Relaxed surfaces of TiAs (P63/mmc)

Miller indices refer to the conventional cell with roughly a = 3.6 Å, c = 12.1 Å. A slab's termination, or an adsorbate's site, needn't be the most stable one. Unless it was free, the lattice is the bulk crystal's, which may come from another functional.

A (10-10) slab (16 As and 16 Ti atoms), relaxed in r2SCAN:
32
Lattice="3.6428 0 0 0 12.0258 0 0 0 28.3708" pbc="T T F"
As 1.821 9.019 7.469
Ti 0 7.554 8.6
Ti 0 10.484 8.6
As 1.821 0.11 9.308
As 1.821 5.903 9.308
Ti 0 1.291 10.614
Ti 0 4.722 10.614
As 0 9.019 10.625
As 1.821 3.006 11.446
Ti 1.821 7.389 11.545
Ti 1.821 10.65 11.545
As 0 6.051 12.66
As 0 11.987 12.66
Ti 1.821 1.444 13.61
Ti 1.821 4.569 13.61
As 1.821 9.019 13.67
As 0 3.006 14.7
Ti 0 7.457 14.761
Ti 0 10.582 14.761
As 1.821 0.038 15.711
As 1.821 5.974 15.711
Ti 0 1.376 16.826
Ti 0 4.637 16.826
As 0 9.019 16.925
As 1.821 3.006 17.745
Ti 1.821 7.304 17.757
Ti 1.821 10.734 17.757
As 0 6.123 19.063
As 0 11.916 19.063
Ti 1.821 1.541 19.771
Ti 1.821 4.472 19.771
As 0 3.006 20.902

A (20-21) slab (28 As and 28 Ti atoms), relaxed in r2SCAN with the first 24 atoms held:
56
Lattice="3.6428 0 0 1.8214 24.2576 0 0 0 27.7868" pbc="T T F"
Ti 1.821 18.603 11.628
As 3.643 11.103 11.704
Ti 1.821 3.603 11.781
Ti 1.821 21.762 12.042
As 1.821 7.985 12.356
As 3.643 17.065 12.486
As 3.643 1.887 12.617
Ti 1.821 12.368 12.931
Ti 3.643 6.269 13.192
Ti 1.821 15.527 13.345
As 3.643 23.027 13.268
Ti 3.643 9.428 13.606
As 1.821 19.909 13.92
As 1.821 4.731 14.05
As 3.643 13.81 14.181
Ti 3.643 0.034 14.495
As 1.821 10.693 14.832
Ti 3.643 18.193 14.756
Ti 3.643 3.193 14.909
Ti 3.643 21.352 15.17
As 3.643 7.575 15.484
As 1.821 16.655 15.614
As 1.821 1.476 15.745
Ti 3.643 11.957 16.059
As 1.821 20.735 7.758
Ti 3.643 10.338 8.092
As 1.821 11.937 8.369
Ti 3.643 19.135 8.692
Ti 3.643 22.029 9.086
As 3.643 8.167 9.152
As 1.821 17.399 9.193
Ti 3.643 12.746 9.917
As 1.821 23.574 10.021
Ti 1.821 6.673 10.299
Ti 1.821 9.844 10.261
Ti 3.643 16.019 10.305
As 3.643 4.98 10.726
As 3.643 20.307 10.895
As 1.821 14.263 11.018
Ti 1.821 0.37 11.453
Ti 1.821 5.808 16.205
Ti 3.643 15.144 16.475
As 1.821 22.524 16.534
Ti 1.821 9.106 16.653
As 3.643 19.489 17.026
As 1.821 13.429 17.2
As 3.643 4.418 17.339
Ti 3.643 24.034 17.525
Ti 1.821 17.8 17.743
Ti 1.821 2.696 17.904
As 3.643 10.153 18.088
As 3.643 1.085 18.841
As 3.643 16.368 18.883
Ti 1.821 11.711 19.011
Ti 1.821 14.627 19.393
As 3.643 13.024 20.322

A (10-11) slab (16 As and 16 Ti atoms), relaxed in r2SCAN with the first 13 atoms held:
32
Lattice="3.6428 0 0 1.8214 12.4327 0 0 0 28.0277" pbc="T T F"
As 3.643 10.031 11.777
As 1.821 6.856 12.032
Ti 3.643 5.048 12.645
Ti 1.821 11.131 13.153
As 1.821 3.414 13.303
Ti 3.643 8.13 13.453
Ti 3.643 1.781 13.962
As 3.643 12.405 14.575
As 1.821 9.231 14.829
As 3.643 6.056 15.083
Ti 1.821 4.248 15.696
Ti 3.643 10.331 16.205
As 3.643 2.614 16.355
Ti 3.643 9.707 8.103
As 1.821 11.26 8.573
As 3.643 7.421 8.878
Ti 1.821 5.794 9.831
As 3.643 4.064 10.076
Ti 1.821 8.944 10.197
Ti 3.643 11.878 10.211
Ti 1.821 2.6 11.026
As 3.643 0.791 11.507
Ti 1.821 7.344 16.543
Ti 1.821 1.009 17.017
As 1.821 11.659 17.522
As 3.643 8.334 18.014
As 1.821 5.248 18.117
Ti 3.643 3.485 18.609
Ti 1.821 9.75 19.12
As 1.821 1.926 19.559
Ti 3.643 0.143 19.854
As 3.643 10.873 20.588

A (10-12) slab (16 As and 16 Ti atoms), relaxed in r2SCAN:
32
Lattice="3.6428 0 0 0 13.5805 0 0 0 26.2565" pbc="T T F"
Ti 0 8.094 7.991
As 0 5.72 8.326
As 0 2.236 8.776
As 1.821 9.496 8.791
Ti 1.821 3.963 8.985
Ti 1.821 0.576 9.417
As 0 12.34 9.401
Ti 1.821 6.974 9.924
Ti 0 9.931 10.479
As 1.821 4.598 11.36
Ti 0 2.716 11.453
As 0 7.619 11.647
As 1.821 0.959 11.824
Ti 0 12.745 11.912
As 1.821 10.867 12.16
Ti 0 5.465 13.094
Ti 1.821 8.505 13.163
As 0 3.102 14.096
Ti 1.821 1.225 14.344
As 0 13.011 14.432
As 1.821 6.35 14.609
Ti 1.821 11.253 14.803
As 0 9.371 14.896
Ti 1.821 4.038 15.777
Ti 0 6.995 16.332
Ti 0 13.393 16.839
As 1.821 1.629 16.856
Ti 0 10.006 17.272
As 0 4.473 17.466
As 1.821 11.734 17.48
As 1.821 8.249 17.93
Ti 1.821 5.875 18.266
